Relaxed structures: P4/nmm BiOCl(001) on I41/a BaMoO4(001)

2 cells of BiOCl(001) on 1 of BaMoO4(001), with [1-10] along [100]; the film is strained by +1.5% and +1.5% in the plane and −1.8% along its normal. The learned potential PET-MAD placed the film on the substrate, for up to three pairs of terminations. DFT then relaxed up to 6 Å on each side of the interface, with the rest of the substrate held and the rest of the film rigid, and the same atoms of each slab alone.

The interface (6 Ba, 12 Bi, 12 Cl, 6 Mo and 36 O atoms), relaxed in r2SCAN+rVV10:
72
Lattice="5.5882 0 0 0 5.5882 0 0 0 53.76" pbc="T T F"
O 4.354 2.029 7.392
O 1.219 3.564 7.391
Ba 2.793 5.587 8.328
Mo 5.584 2.792 8.383
O 0.779 1.482 9.321
O 4.805 4.098 9.33
O 3.495 1.492 10.493
O 2.093 4.094 10.493
Ba 5.588 0.001 11.472
Mo 2.795 2.794 11.475
O 1.496 2.102 12.466
O 4.093 3.486 12.466
O 4.093 0.692 13.637
O 1.496 4.896 13.637
Mo 2.794 0 14.63
Ba 0 2.794 14.63
O 2.102 1.299 15.622
O 3.486 4.29 15.622
O 4.896 1.299 16.794
O 0.692 4.29 16.794
Mo 0 0 17.786
Ba 2.794 2.794 17.786
O 1.299 0.692 18.779
O 4.29 4.896 18.779
O 4.29 2.102 19.95
O 1.299 3.486 19.95
Ba 2.794 0 20.94
Mo 0 2.794 20.94
O 0.71 1.493 21.916
O 4.878 4.096 21.916
O 3.606 1.553 23.074
O 1.98 4.036 23.073
Ba 5.587 0 24.06
Mo 2.793 2.794 24.059
O 1.614 1.933 25.053
O 3.969 3.657 25.054
Cl 4.252 1.222 26.793
Cl 1.33 4.367 26.793
Bi 1.389 1.387 28.093
Bi 4.191 4.202 28.093
O 2.79 0 29.326
O 5.584 0 29.333
O 2.79 2.794 29.326
O 5.584 2.795 29.326
Bi 4.184 1.407 30.557
Bi 1.396 4.182 30.557
Cl 1.393 1.397 31.867
Cl 4.187 4.191 31.867
Cl 4.187 1.397 34.002
Cl 1.393 4.191 34.002
Bi 1.393 1.397 35.309
Bi 4.187 4.191 35.309
O 2.79 0 36.544
O 5.584 0 36.544
O 2.79 2.794 36.544
O 5.584 2.794 36.544
Bi 4.187 1.397 37.779
Bi 1.393 4.191 37.779
Cl 1.393 1.397 39.085
Cl 4.187 4.191 39.085
Cl 4.187 1.397 41.221
Cl 1.393 4.191 41.221
Bi 1.386 1.404 42.534
Bi 4.18 4.198 42.534
O 2.787 0.004 43.759
O 5.58 0.004 43.761
O 2.785 2.798 43.761
O 5.582 2.798 43.759
Bi 4.184 1.402 44.99
Bi 1.39 4.196 44.99
Cl 1.391 1.399 46.34
Cl 4.185 4.193 46.34

The strained slab of P4/nmm BiOCl(001) alone (12 Bi, 12 Cl and 12 O atoms), relaxed in r2SCAN+rVV10:
36
Lattice="5.5882 0 0 0 5.5882 0 0 0 33.6" pbc="T T F"
Cl 4.188 1.397 7.003
Cl 1.394 4.192 7.003
Bi 1.391 1.399 8.355
Bi 4.185 4.193 8.355
O 2.787 0.001 9.586
O 5.582 0 9.583
O 2.788 2.795 9.583
O 5.581 2.795 9.586
Bi 4.182 1.401 10.809
Bi 1.388 4.195 10.809
Cl 1.395 1.395 12.123
Cl 4.189 4.189 12.123
Cl 4.189 1.395 14.259
Cl 1.395 4.189 14.259
Bi 1.395 1.395 15.565
Bi 4.189 4.189 15.565
O 2.792 2.792 16.8
O 5.586 2.792 16.8
O 2.792 5.586 16.8
O 5.586 5.586 16.8
Bi 4.189 1.395 18.036
Bi 1.395 4.189 18.036
Cl 1.395 1.395 19.342
Cl 4.189 4.189 19.342
Cl 4.189 1.395 21.477
Cl 1.395 4.189 21.477
Bi 1.388 1.401 22.79
Bi 4.182 4.195 22.79
O 2.789 0.002 24.016
O 5.581 0.001 24.017
O 2.787 2.795 24.017
O 5.583 2.796 24.016
Bi 4.185 1.399 25.247
Bi 1.391 4.194 25.247
Cl 1.393 1.397 26.597
Cl 4.187 4.191 26.597
